Relaxed surfaces of VZn5Ni24O30 (C2/m)

Miller indices refer to the conventional cell with roughly a = 12.9 Å, b = 8.9 Å, c = 9.9 Å, beta = 102.0°. A slab's termination, or an adsorbate's site, needn't be the most stable one. Unless it was free, the lattice is the bulk crystal's, which may come from another functional.

A (20-1) slab (48 Ni, 60 O, 2 V and 10 Zn atoms, net moment 4 μB), relaxed in r2SCAN+U with the first 45 atoms held:
120
Lattice="8.9229 0 0 -4.4614 10.612 0 0 0 26.3596" pbc="T T F"
V 0 0 11.099
Zn 2.976 0 11.099
Zn 5.947 0 11.099
O -2.963 9.109 11.391
O 0 9.13 11.394
O 2.963 9.109 11.391
Ni -1.485 7.686 11.686
Ni 1.485 7.686 11.686
Ni 4.461 7.68 11.685
O 0 6.235 11.971
O 2.974 6.232 11.971
O 5.949 6.232 11.971
Ni -1.487 4.781 12.277
Ni 1.487 4.781 12.277
Ni 4.461 4.78 12.278
O 0 3.333 12.574
O 2.975 3.332 12.572
O 5.947 3.332 12.572
Ni 1.49 1.886 12.869
Ni 4.461 1.877 12.858
Ni 7.433 1.886 12.869
O 0 0.435 13.195
O 2.971 0.419 13.165
O 5.952 0.419 13.165
Ni -2.974 9.578 13.456
Ni 0 9.578 13.453
Ni 2.974 9.578 13.456
O -1.487 8.138 13.748
O 1.487 8.138 13.748
O 4.461 8.138 13.745
Zn 0 6.658 14.041
Zn 2.974 6.658 14.041
Zn 5.949 6.658 14.041
O -1.487 5.179 14.335
O 1.487 5.179 14.335
O 4.461 5.178 14.338
Ni 0 3.738 14.63
Ni 2.974 3.739 14.627
Ni 5.949 3.739 14.627
O 1.49 2.285 14.918
O 4.461 2.269 14.888
O 7.433 2.285 14.918
Ni 0 0.828 15.225
Ni 2.971 0.819 15.214
Ni 5.952 0.819 15.214
O -2.926 7.968 7.343
Ni 4.605 6.715 7.629
Ni -1.435 6.801 7.647
Ni 1.241 6.901 7.679
O 5.98 5.245 7.937
O 0.018 5.359 7.903
O 3.044 5.367 7.881
Zn -1.476 3.894 8.179
Zn 4.461 3.902 8.176
Zn 1.533 3.979 8.155
O 5.941 2.435 8.49
O -0.002 2.482 8.467
O 2.95 2.478 8.488
Ni 4.457 1.035 8.797
Ni 7.414 1.049 8.79
Ni 1.5 1.056 8.773
O 1.493 10.228 9.09
O -1.482 10.265 9.08
Ni -2.953 8.735 9.156
O 4.445 10.265 9.178
Ni 2.913 8.726 9.262
Ni -0.007 8.773 9.281
O 4.414 7.304 9.609
O -1.46 7.268 9.66
O 1.481 7.307 9.652
Ni -0.003 5.811 9.941
Ni 2.977 5.829 9.894
Ni 5.957 5.811 9.926
O -1.486 4.365 10.272
O 1.493 4.369 10.259
O 4.462 4.37 10.275
Ni 2.978 2.942 10.512
Ni 5.941 2.929 10.515
Ni -0.003 2.951 10.502
O 1.397 1.426 10.844
O 4.448 1.506 10.826
O 7.474 1.458 10.838
O -2.97 9.985 15.501
O -0.003 9.975 15.502
O 2.977 9.975 15.501
Ni -1.484 8.533 15.792
Ni 1.486 8.53 15.793
Ni 4.462 8.538 15.793
O -2.972 7.086 16.084
O 0.003 7.074 16.1
O 2.97 7.077 16.102
Ni -1.5 5.598 16.383
Ni 1.484 5.616 16.389
Ni 4.471 5.639 16.378
O 2.93 4.109 16.712
O 0.063 4.169 16.716
O 5.87 4.152 16.664
Zn 1.432 2.618 16.93
O 3.006 1.237 17.242
O 5.914 1.166 17.246
V 4.451 2.668 17.175
O 0.036 1.157 17.26
Zn 7.441 2.562 17.384
Ni -2.966 10.365 17.524
Ni 0.006 10.35 17.524
Ni 2.974 10.353 17.52
O 1.492 8.93 17.833
O -1.484 8.976 17.822
O 4.459 8.961 17.821
Ni -2.973 7.544 18.088
Ni -0.002 7.535 18.094
Ni 2.979 7.533 18.102
O 1.499 6.031 18.446
O -1.497 6.191 18.364
O 4.472 6.164 18.389
Ni 3.06 4.777 18.649
Ni 5.969 4.66 18.717
Ni -0.099 4.779 18.676
O 4.395 3.435 18.86
O -1.418 3.518 19.053

A (111) slab (48 Ni, 60 O, 2 V and 10 Zn atoms, net moment 2 μB), relaxed in r2SCAN+U:
120
Lattice="7.8643 0 0 3.378 12.8594 0 0 0 25.5859" pbc="T T F"
O 7.083 2.503 7.318
Ni 8.098 4.082 7.519
O 9.196 5.781 7.699
Ni 9.823 10.475 7.668
O 10.869 12.157 7.721
Ni 0.533 1.179 7.824
Ni 2.253 7.59 7.91
O 3.367 9.236 8.039
O 1.767 2.97 8.207
Zn 2.942 4.794 8.19
Zn 4.622 11.219 8.228
O 2.296 0.159 8.442
O 4.019 6.538 8.476
Ni 3.415 1.868 8.645
Ni 5.08 8.275 8.63
O 4.472 3.679 8.791
O 6.144 10.08 8.752
Ni 5.618 5.433 9.004
Ni 7.268 11.884 8.975
Ni 6.16 2.5 9.067
O 5.017 0.734 9.161
O 6.719 7.192 9.158
Ni 7.872 8.927 9.192
O 8.911 10.718 9.397
O 7.314 4.303 9.455
Ni 8.415 6.061 9.592
Ni 10.11 12.49 9.595
O 9.524 7.806 9.844
O 7.91 1.43 9.859
V 1.141 3.146 10.046
Zn 2.848 9.554 10.068
O 2.211 4.846 10.304
O 3.919 11.34 10.285
Ni 1.682 0.238 10.418
Ni 3.374 6.663 10.424
O 2.793 2.022 10.633
O 4.507 8.419 10.623
Ni 3.959 3.777 10.79
Ni 5.619 10.204 10.769
O 5.062 5.541 10.98
O 6.748 11.964 10.965
Ni 4.509 0.887 11.129
Ni 6.199 7.315 11.133
O 5.622 2.657 11.32
O 7.297 9.105 11.316
Ni 6.733 4.409 11.491
Ni 8.419 10.836 11.487
O 7.856 6.16 11.673
O 9.536 12.585 11.651
Zn 7.256 1.5 11.869
Zn 8.965 7.942 11.87
O 8.439 3.279 12.026
O 10.097 9.726 12.065
Ni 1.684 5.061 12.275
Ni 3.366 11.483 12.255
O 1.116 0.396 12.435
O 2.815 6.813 12.422
Ni 2.252 2.149 12.636
Ni 3.927 8.583 12.613
O 3.366 3.921 12.8
O 5.051 10.349 12.786
Ni 6.165 12.121 12.95
Ni 4.49 5.687 12.973
O 3.923 1.014 13.151
O 5.602 7.457 13.163
Ni 5.051 2.787 13.331
Ni 6.733 9.209 13.311
O 6.185 4.543 13.521
O 7.843 10.99 13.56
Zn 7.316 6.327 13.716
Zn 9.025 12.77 13.717
O 6.745 1.685 13.935
O 8.426 8.11 13.913
Ni 7.862 3.433 14.099
Ni 9.548 9.861 14.095
O 8.984 5.165 14.27
O 10.659 11.613 14.266
Ni 0.53 0.523 14.457
Ni 2.218 6.955 14.453
O 1.669 2.305 14.621
O 3.355 8.728 14.606
Ni 2.798 4.066 14.817
Ni 4.458 10.493 14.796
O 3.91 5.851 14.963
O 5.624 12.248 14.953
Ni 3.356 1.172 15.168
Ni 5.043 7.606 15.162
O 4.498 2.93 15.301
O 6.206 9.424 15.281
Zn 5.569 4.716 15.518
V 7.276 11.124 15.54
O 6.757 6.464 15.742
O 8.371 12.84 15.727
Ni 6.172 1.78 15.991
Ni 7.866 8.209 15.994
O 8.967 9.967 16.131
O 7.37 3.552 16.189
O 7.887 0.676 16.425
Ni 8.409 5.343 16.394
O 9.563 7.078 16.428
Ni 10.121 11.77 16.519
Ni 1.149 2.386 16.611
Ni 2.799 8.837 16.581
O 2.273 4.19 16.834
O 3.945 10.591 16.795
Ni 5.002 12.402 16.941
Ni 3.337 5.995 16.956
O 2.743 1.252 17.144
O 4.398 7.732 17.11
Zn 3.795 3.05 17.358
Zn 5.475 9.476 17.396
O 6.65 11.3 17.379
O 5.05 5.034 17.547
Ni 6.164 6.68 17.676
Ni 4.506 0.231 17.762
O 5.412 2.113 17.865
Ni 6.458 3.794 17.918
O 7.086 8.489 17.887
Ni 8.183 10.188 18.067
O 9.198 11.767 18.268

A (20-1) slab (48 Ni, 60 O, 2 V and 10 Zn atoms, net moment 2.5 μB), relaxed in r2SCAN+U with the first 48 atoms held:
120
Lattice="8.9229 0 0 -4.4614 10.612 0 0 0 26.0384" pbc="T T F"
O -1.487 5.179 10.811
O 1.487 5.179 10.811
O 4.461 5.178 10.814
Ni 0 3.738 11.106
Ni 2.974 3.739 11.103
Ni 5.949 3.739 11.103
O 1.49 2.285 11.394
O 4.461 2.269 11.364
O 7.433 2.285 11.394
Ni 0 0.828 11.701
Ni 2.971 0.819 11.69
Ni 5.952 0.819 11.69
O -2.975 9.984 11.987
O 0 9.984 11.985
O 2.975 9.984 11.987
Ni -1.487 8.535 12.282
Ni 1.487 8.535 12.282
Ni 4.461 8.536 12.281
O -2.974 7.085 12.587
O 0 7.082 12.588
O 2.974 7.085 12.587
Ni -1.485 5.631 12.873
Ni 1.485 5.631 12.873
Ni 4.461 5.637 12.874
O 0 4.187 13.165
O 2.963 4.207 13.168
O 5.96 4.207 13.168
Zn 1.485 2.704 13.46
V 4.461 2.704 13.46
Zn 7.437 2.704 13.46
O 0 1.222 13.755
O 2.963 1.201 13.751
O 5.96 1.201 13.751
Ni -2.976 10.39 14.047
Ni 0 10.384 14.045
Ni 2.976 10.39 14.047
O -1.488 8.936 14.332
O 1.488 8.936 14.332
O 4.461 8.939 14.331
Ni -2.974 7.485 14.638
Ni 0 7.484 14.638
Ni 2.974 7.485 14.638
O -1.486 6.037 14.932
O 1.486 6.037 14.932
O 4.461 6.037 14.934
Ni 0 4.581 15.218
Ni 2.971 4.59 15.23
Ni 5.952 4.59 15.23
O 4.461 1.123 7.302
O 1.383 1.074 7.359
O 7.539 1.074 7.359
Zn -1.439 10.539 7.527
Zn 1.439 10.539 7.527
V 0 0.1 7.682
O 0 8.967 7.924
O -3.023 9.077 7.908
O 3.023 9.077 7.908
Ni -1.494 7.649 8.206
Ni 1.494 7.649 8.206
Ni 4.461 7.654 8.202
O 0 6.192 8.466
O 2.975 6.219 8.459
O 5.948 6.219 8.459
Ni -1.484 4.766 8.772
Ni 1.484 4.766 8.772
Ni 4.461 4.764 8.767
Ni 4.461 1.882 9.127
O 0 3.363 9.11
O 2.973 3.394 9.101
O 5.95 3.394 9.101
Ni 1.532 1.94 9.251
Ni 7.391 1.94 9.251
O 0 0.387 9.61
O 2.949 0.425 9.703
O 5.974 0.425 9.703
Ni -2.952 9.563 9.914
Ni 0 9.593 9.893
Ni 2.952 9.563 9.914
O -1.487 8.13 10.26
O 1.487 8.13 10.26
O 4.461 8.135 10.261
Zn 0 6.646 10.466
Zn 2.975 6.643 10.468
Zn 5.948 6.643 10.468
O 1.496 3.121 15.523
O 4.461 3.107 15.47
O 7.427 3.121 15.523
Ni 0 1.684 15.797
Ni 2.964 1.662 15.802
Ni 5.959 1.662 15.802
O 1.487 0.234 16.097
O 4.461 0.225 16.092
O 7.436 0.234 16.097
Zn 4.461 9.379 16.335
Zn -1.501 9.348 16.383
Zn 1.501 9.348 16.383
O -2.961 7.828 16.741
O 2.961 7.828 16.741
O 0 7.806 16.795
Ni -1.488 6.358 17.003
Ni 1.488 6.358 17.003
Ni 4.461 6.384 17.055
O 0 4.943 17.254
O 2.976 4.935 17.254
O 5.947 4.935 17.254
Ni 1.485 3.523 17.533
Ni 4.461 3.523 17.526
Ni 7.438 3.523 17.533
O 0 2.1 17.84
O 2.983 2.093 17.835
O 5.94 2.093 17.835
Ni 1.502 0.686 18.096
Ni 4.461 0.675 18.093
Ni 7.421 0.686 18.096
O -1.483 9.831 18.409
O 1.483 9.831 18.409
O 4.461 9.938 18.386
Ni -3.215 8.421 18.652
Ni 3.215 8.421 18.652
Ni 0 8.557 18.662

A (100) slab (48 Ni, 60 O, 2 V and 10 Zn atoms, net moment 6 μB), relaxed in r2SCAN+U with the first 42 atoms held:
120
Lattice="8.9229 0 0 0 9.8569 0 0 0 27.2482" pbc="T T F"
Ni 0 0.891 11.699
Ni 2.974 0.893 11.696
Ni 5.949 0.893 11.696
Ni 1.485 5.815 11.693
Ni 4.461 5.811 11.689
Ni 7.438 5.815 11.693
O 1.487 2.223 12.322
O 4.461 2.22 12.324
O 7.436 2.223 12.322
O 0 7.148 12.321
O 2.963 7.133 12.306
O 5.96 7.133 12.306
Zn 0 3.585 12.97
Zn 2.974 3.585 12.97
Zn 5.949 3.585 12.97
Zn 1.485 8.513 12.97
V 4.461 8.513 12.97
Zn 7.437 8.513 12.97
O 0 0.022 13.618
O 2.963 0.036 13.633
O 5.96 0.036 13.633
O 1.487 4.947 13.617
O 4.461 4.949 13.615
O 7.436 4.947 13.617
Ni 1.485 1.354 14.246
Ni 7.438 1.354 14.246
Ni 0 6.279 14.241
Ni 2.974 6.277 14.243
Ni 5.949 6.277 14.243
Ni 4.461 1.359 14.25
O 0 2.688 14.884
O 2.974 2.691 14.885
O 5.949 2.691 14.885
O 1.49 7.616 14.877
O 4.461 7.611 14.911
O 7.433 7.616 14.877
Ni 1.487 4.038 15.506
Ni 4.461 4.039 15.506
Ni 7.436 4.038 15.506
Ni 0 8.969 15.501
Ni 2.971 8.969 15.515
Ni 5.952 8.969 15.515
O 4.418 1.698 7.389
O 0.081 6.561 7.419
O 5.854 6.555 7.423
Ni 7.428 7.597 7.874
Ni 2.95 2.747 8.002
Ni 5.795 2.834 7.979
Ni 4.559 7.748 7.989
Ni 1.371 7.761 7.994
Ni 0.168 2.806 8.116
O 7.433 3.893 8.516
O 2.961 8.908 8.536
O 1.562 4.028 8.622
O 8.918 9.078 8.644
O 4.42 4.107 8.68
O 5.964 9.032 8.651
Ni 4.444 0.504 8.923
Ni 5.954 5.422 9.01
Ni 8.912 5.424 9
Ni 1.496 0.523 9.091
Ni 7.419 0.4 9.227
Ni 2.987 5.359 9.237
O 5.965 1.775 9.807
O 8.905 1.778 9.793
O 1.53 6.711 9.81
O 4.413 6.744 9.834
O 7.447 6.733 9.843
O 2.956 1.775 9.851
Ni 4.473 3.14 10.442
Ni 7.421 3.16 10.408
Ni 5.966 8.048 10.403
Ni 0.004 8.068 10.419
Ni 2.952 8.088 10.391
Ni 1.492 3.151 10.468
O 0.004 4.481 11.07
O 2.972 4.492 11.109
O 5.949 4.488 11.091
O 1.494 9.412 11.112
O 7.428 9.422 11.117
O 4.464 9.342 11.24
O 1.478 0.425 16.138
O 4.469 0.454 16.108
O 8.915 5.372 16.106
O 7.434 0.434 16.187
O 2.991 5.371 16.168
O 5.94 5.387 16.153
Ni 2.959 1.779 16.749
Ni 1.493 6.684 16.746
Ni 7.439 6.711 16.748
Ni 0.01 1.769 16.771
Ni 5.942 1.798 16.762
Ni 4.46 6.703 16.802
O 1.463 3.134 17.356
O 7.426 3.141 17.384
O 4.508 3.206 17.407
O 8.91 8.043 17.441
O 3.011 8.051 17.362
O 5.922 8.107 17.387
Ni 4.459 9.42 17.942
Ni 8.916 4.447 17.964
Ni 5.986 4.468 18.03
Ni 1.511 9.332 18.12
Ni 2.937 4.373 18.162
Ni 7.419 9.376 18.156
O 3.005 0.76 18.516
O 1.387 5.737 18.565
O 7.492 5.733 18.557
O 0.033 1.006 18.702
O 5.871 0.961 18.666
O 4.496 5.993 18.8
Zn 7.398 2.14 19.235
Zn 2.883 6.968 19.24
Zn 1.576 2.055 19.279
Zn 4.371 2.108 19.27
Zn 6.054 7.029 19.255
V 0.017 7.183 19.318
O 2.948 3.233 19.827
O 1.542 8.163 19.808
O 7.41 8.195 19.81
